Relaxed structures: Pm-3m VTc(110) on P63/mmc Ti2AlC(0001)

5 cells of VTc(110) on 8 of Ti2AlC(0001), with [001] along [11-20]; the film is strained by +1.6% and −0.4% in the plane and −0.1% along its normal. The learned potential PET-MAD placed the film on the substrate, for up to three pairs of terminations. DFT then relaxed up to 6 Å on each side of the interface, with the rest of the substrate held and the rest of the film rigid, and the same atoms of each slab alone.

The interface (16 Al, 16 C, 30 Tc, 32 Ti and 30 V atoms), relaxed in r2SCAN+rVV10:
124
Lattice="3.052 0 0 0 21.1449 0 0 0 38.4" pbc="T T F"
Al 0.006 1.76 7.151
Al 1.532 4.403 7.151
Al 0.006 7.046 7.151
Al 1.532 9.689 7.151
Al 0.006 12.332 7.151
Al 1.532 14.976 7.151
Al 0.006 17.619 7.151
Al 1.532 20.262 7.151
Ti 1.527 0.881 9.384
Ti 0.001 3.524 9.384
Ti 1.527 6.167 9.384
Ti 0.001 8.81 9.384
Ti 1.527 11.453 9.384
Ti 0.001 14.096 9.384
Ti 1.527 16.739 9.384
Ti 0.001 19.382 9.384
C 0.001 -0.001 10.547
C 1.527 2.642 10.547
C 0.001 5.285 10.547
C 1.527 7.929 10.547
C 0.001 10.572 10.547
C 1.527 13.215 10.547
C 0.001 15.858 10.547
C 1.527 18.501 10.547
Ti 0.001 1.762 11.693
Ti 1.527 4.405 11.693
Ti 0.001 7.048 11.693
Ti 1.527 9.691 11.693
Ti 0.001 12.334 11.693
Ti 1.527 14.977 11.693
Ti 0.001 17.62 11.693
Ti 1.527 20.263 11.693
Al 1.526 0.881 13.942
Al 0 3.524 13.942
Al 1.526 6.167 13.942
Al 0 8.81 13.942
Al 1.526 11.454 13.942
Al 0 14.097 13.942
Al 1.526 16.74 13.942
Al 0 19.383 13.942
Ti 2.992 1.757 16.221
Ti 1.466 4.408 16.221
Ti 3.026 7.058 16.233
Ti 1.548 9.701 16.233
Ti 0.048 12.334 16.193
Ti 1.578 14.977 16.188
Ti 0.024 17.622 16.227
Ti 1.502 20.254 16.238
C 1.446 2.644 17.333
C 0.042 10.592 17.343
C 1.592 13.219 17.316
C 0.059 15.844 17.317
C 2.985 5.289 17.362
C 1.505 7.94 17.366
C 1.539 18.485 17.381
C 3.009 21.141 17.358
Ti 1.449 6.173 18.545
Ti 1.59 11.509 18.546
Ti 0.091 14.095 18.503
Ti 1.597 16.683 18.538
Ti 1.449 0.899 18.553
Ti 2.945 3.523 18.556
Ti 3.049 8.851 18.566
Ti 0.006 19.379 18.573
Tc 1.121 3.546 20.834
Tc 0.829 7.746 20.85
Tc 0.379 12.008 20.831
V 1.846 14.126 20.827
Tc 0.397 16.24 20.835
Tc 0.871 20.485 20.848
V 2.63 1.482 20.891
V 2.606 5.609 20.904
V 2.032 9.905 20.905
V 2.056 18.331 20.916
V 2.139 16.226 22.95
Tc 0.849 1.437 22.98
V 2.378 3.54 22.985
Tc 0.847 5.652 22.976
V 2.282 7.773 22.959
Tc 0.651 9.884 22.968
V 2.136 12.007 22.952
Tc 0.564 14.117 22.952
Tc 0.655 18.354 22.968
V 2.283 20.467 22.962
V 2.311 1.425 25.083
Tc 0.79 3.545 25.082
V 2.31 5.665 25.082
Tc 0.738 7.775 25.068
V 2.215 9.889 25.07
Tc 0.653 12.001 25.068
V 2.159 14.118 25.067
Tc 0.655 16.234 25.068
V 2.218 18.346 25.071
Tc 0.741 20.461 25.07
Tc 0.718 1.431 27.191
V 2.243 3.545 27.183
Tc 0.718 5.66 27.191
V 2.243 7.774 27.183
Tc 0.718 9.889 27.191
V 2.243 12.003 27.183
Tc 0.718 14.117 27.191
V 2.243 16.232 27.183
Tc 0.718 18.346 27.191
V 2.243 20.461 27.183
V 2.247 1.429 29.304
Tc 0.718 3.543 29.276
V 2.247 5.658 29.304
Tc 0.718 7.772 29.276
V 2.247 9.887 29.304
Tc 0.718 12.001 29.276
V 2.247 14.116 29.304
Tc 0.718 16.23 29.276
V 2.247 18.345 29.304
Tc 0.718 20.459 29.276
Tc 0.725 1.428 31.298
V 2.25 3.544 31.319
Tc 0.725 5.657 31.298
V 2.25 7.773 31.319
Tc 0.725 9.886 31.298
V 2.25 12.002 31.319
Tc 0.725 14.115 31.298
V 2.25 16.231 31.319
Tc 0.725 18.344 31.298
V 2.25 20.46 31.319

The strained slab of Pm-3m VTc(110) alone (30 Tc and 30 V atoms), relaxed in r2SCAN+rVV10:
60
Lattice="3.052 0 0 0 21.1449 0 0 0 24" pbc="T T F"
V 2.226 1.44 6.799
Tc 0.7 3.555 6.787
V 2.226 5.669 6.799
Tc 0.7 7.784 6.787
V 2.226 9.898 6.799
Tc 0.7 12.013 6.787
V 2.226 14.127 6.799
Tc 0.7 16.242 6.787
V 2.226 18.356 6.799
Tc 0.7 20.471 6.787
Tc 0.7 1.441 8.817
V 2.225 3.555 8.798
Tc 0.7 5.67 8.817
V 2.225 7.784 8.798
Tc 0.7 9.899 8.817
V 2.225 12.013 8.798
Tc 0.7 14.128 8.817
V 2.225 16.242 8.798
Tc 0.7 18.357 8.817
V 2.225 20.471 8.798
V 2.226 1.441 10.931
Tc 0.7 3.555 10.923
V 2.226 5.67 10.931
Tc 0.7 7.784 10.923
V 2.226 9.899 10.931
Tc 0.7 12.013 10.923
V 2.226 14.128 10.931
Tc 0.7 16.242 10.923
V 2.226 18.357 10.931
Tc 0.7 20.471 10.923
Tc 0.7 1.441 13.05
V 2.225 3.555 13.041
Tc 0.7 5.67 13.05
V 2.225 7.784 13.041
Tc 0.7 9.899 13.05
V 2.225 12.013 13.041
Tc 0.7 14.128 13.05
V 2.225 16.242 13.041
Tc 0.7 18.357 13.05
V 2.225 20.471 13.041
Tc 0.7 3.554 15.135
Tc 0.7 7.783 15.135
Tc 0.7 12.012 15.135
Tc 0.7 16.241 15.135
Tc 0.7 20.47 15.135
V 2.228 1.439 15.163
V 2.228 5.668 15.163
V 2.228 9.898 15.163
V 2.228 14.126 15.163
V 2.228 18.355 15.163
Tc 0.707 1.438 17.157
V 2.232 3.554 17.178
Tc 0.707 5.667 17.157
V 2.232 7.783 17.178
Tc 0.707 9.896 17.157
V 2.232 12.012 17.178
Tc 0.707 14.125 17.157
V 2.232 16.241 17.178
Tc 0.707 18.354 17.157
V 2.232 20.47 17.178

The interface (16 Al, 16 C, 30 Tc, 32 Ti and 30 V atoms), relaxed in r2SCAN+rVV10:
124
Lattice="3.052 0 0 0 21.1449 0 0 0 38.4" pbc="T T F"
Ti 0.001 1.76 7.23
Ti 1.527 4.403 7.23
Ti 0.001 7.046 7.23
Ti 1.527 9.689 7.23
Ti 0.001 12.332 7.23
Ti 1.527 14.975 7.23
Ti 0.001 17.618 7.23
Ti 1.527 20.261 7.23
C 1.528 2.64 8.381
C 0.002 5.283 8.381
C 1.528 7.926 8.381
C 0.002 10.569 8.381
C 1.528 13.212 8.381
C 0.002 15.855 8.381
C 1.528 18.499 8.381
C 0.002 21.142 8.381
Ti 1.529 0.878 9.529
Ti 0.003 3.522 9.529
Ti 1.529 6.165 9.529
Ti 0.003 8.808 9.529
Ti 1.529 11.451 9.529
Ti 0.003 14.094 9.529
Ti 1.529 16.737 9.529
Ti 0.003 19.38 9.529
Al 0 1.762 11.788
Al 1.526 4.405 11.788
Al 0 7.048 11.788
Al 1.526 9.691 11.788
Al 0 12.335 11.788
Al 1.526 14.978 11.788
Al 0 17.621 11.788
Al 1.526 20.264 11.788
Ti 1.474 0.867 14.048
Ti 1.485 16.725 14.033
Ti 2.991 19.367 14.029
Ti 3.036 3.508 14.08
Ti 1.561 6.14 14.073
Ti 0.076 8.806 14.063
Ti 1.59 11.45 14.081
Ti 0.017 14.076 14.065
C 1.491 2.616 15.216
C 0.02 5.259 15.238
C 1.616 7.916 15.197
C 0.088 10.57 15.221
C 1.569 13.206 15.234
C 3.014 15.853 15.172
C 1.452 18.484 15.165
C 2.982 21.114 15.178
Ti 2.997 1.705 16.343
Ti 0.098 7.041 16.338
Ti 1.496 14.995 16.328
Ti 2.966 17.613 16.319
Ti 1.439 20.226 16.316
Ti 1.523 4.37 16.389
Ti 1.639 9.674 16.356
Ti 0.074 12.334 16.39
Al 1.246 0.722 18.637
Al 1.894 6.237 18.65
Al 0.408 8.749 18.646
Al 2.921 14.426 18.63
Al 1.314 16.895 18.587
Al 2.802 19.335 18.612
Al 2.729 3.214 18.681
Al 2.007 11.228 18.698
Tc 1.097 15.281 20.745
Tc 1.192 19.577 20.746
V 2.676 0.524 20.846
Tc 1.026 2.611 20.813
V 2.314 4.744 20.84
Tc 0.593 6.879 20.773
V 2.072 8.989 20.843
Tc 0.624 11.046 20.84
V 2.304 13.116 20.846
V 2.716 17.452 20.761
Tc 1.017 0.496 22.905
V 2.466 2.61 22.917
Tc 0.851 4.738 22.89
V 2.298 6.858 22.905
Tc 0.741 8.96 22.927
Tc 0.858 13.177 22.89
V 2.499 15.311 22.859
Tc 1.038 17.432 22.853
V 2.566 19.533 22.893
V 2.313 11.058 22.953
V 2.482 0.494 25.013
Tc 0.922 2.612 25.006
V 2.401 4.73 25.011
Tc 0.837 6.84 25.01
V 2.351 8.95 25.025
Tc 0.844 11.076 25.019
V 2.408 13.2 25.012
Tc 0.935 15.307 24.985
V 2.491 17.412 24.989
Tc 0.968 19.525 24.995
Tc 0.902 0.499 27.125
V 2.426 2.613 27.117
Tc 0.902 4.728 27.125
V 2.426 6.842 27.117
Tc 0.902 8.957 27.125
V 2.426 11.071 27.117
Tc 0.902 13.186 27.125
V 2.426 15.3 27.117
Tc 0.902 17.415 27.125
V 2.426 19.529 27.117
V 2.43 0.497 29.238
Tc 0.901 2.612 29.21
V 2.43 4.726 29.238
Tc 0.901 6.841 29.21
V 2.43 8.955 29.238
Tc 0.901 11.07 29.21
V 2.43 13.184 29.238
Tc 0.901 15.299 29.21
V 2.43 17.413 29.238
Tc 0.901 19.528 29.21
Tc 0.909 0.496 31.232
Tc 0.909 4.725 31.232
Tc 0.909 8.954 31.232
Tc 0.909 13.183 31.232
Tc 0.909 17.412 31.232
V 2.433 2.612 31.253
V 2.433 6.841 31.253
V 2.433 11.07 31.253
V 2.433 15.299 31.253
V 2.433 19.528 31.253
